Relaxed crystal structures

Eu3In (P63/mmc), relaxed in r2SCAN+rVV10:
{"group": "P6_3/mmc", "cell": {"a": 7.267, "c": 5.663}, "sites": [["Eu", "6h", 0.825, 0.65, 0.25], ["In", "2c", "1/3", "2/3", 0.25]]}

EuTl3 (P63/mmc), relaxed in r2SCAN+rVV10:
{"group": "P6_3/mmc", "cell": {"a": 6.965, "c": 5.287}, "sites": [["Eu", "2c", "1/3", "2/3", 0.25], ["Tl", "6h", 0.8377, 0.6754, 0.25]]}

Tl (P63/mmc), relaxed in r2SCAN+rVV10:
{"group": "P6_3/mmc", "cell": {"a": 3.487, "c": 5.513}, "sites": [["Tl", "2c", "1/3", "2/3", 0.25]]}

Ni3In (P63/mmc), relaxed in r2SCAN+rVV10:
{"group": "P6_3/mmc", "cell": {"a": 5.274, "c": 4.162}, "sites": [["Ni", "6h", 0.8437, 0.6874, 0.25], ["In", "2c", "1/3", "2/3", 0.25]]}

Ni3In (P63/mmc), relaxed in PBEsol:
{"group": "P6_3/mmc", "cell": {"a": 5.265, "c": 4.166}, "sites": [["Ni", "6h", 0.8435, 0.687, 0.25], ["In", "2c", "1/3", "2/3", 0.25]]}

GdBi3 (P63/mmc), relaxed in r2SCAN+rVV10:
{"group": "P6_3/mmc", "cell": {"a": 6.784, "c": 5.978}, "sites": [["Gd", "2c", "1/3", "2/3", 0.25], ["Bi", "6h", 0.8265, 0.653, 0.25]]}

CaIn3 (P63/mmc), relaxed in r2SCAN+rVV10:
{"group": "P6_3/mmc", "cell": {"a": 6.704, "c": 5.217}, "sites": [["Ca", "2c", "1/3", "2/3", 0.25], ["In", "6h", 0.8404, 0.6808, 0.25]]}
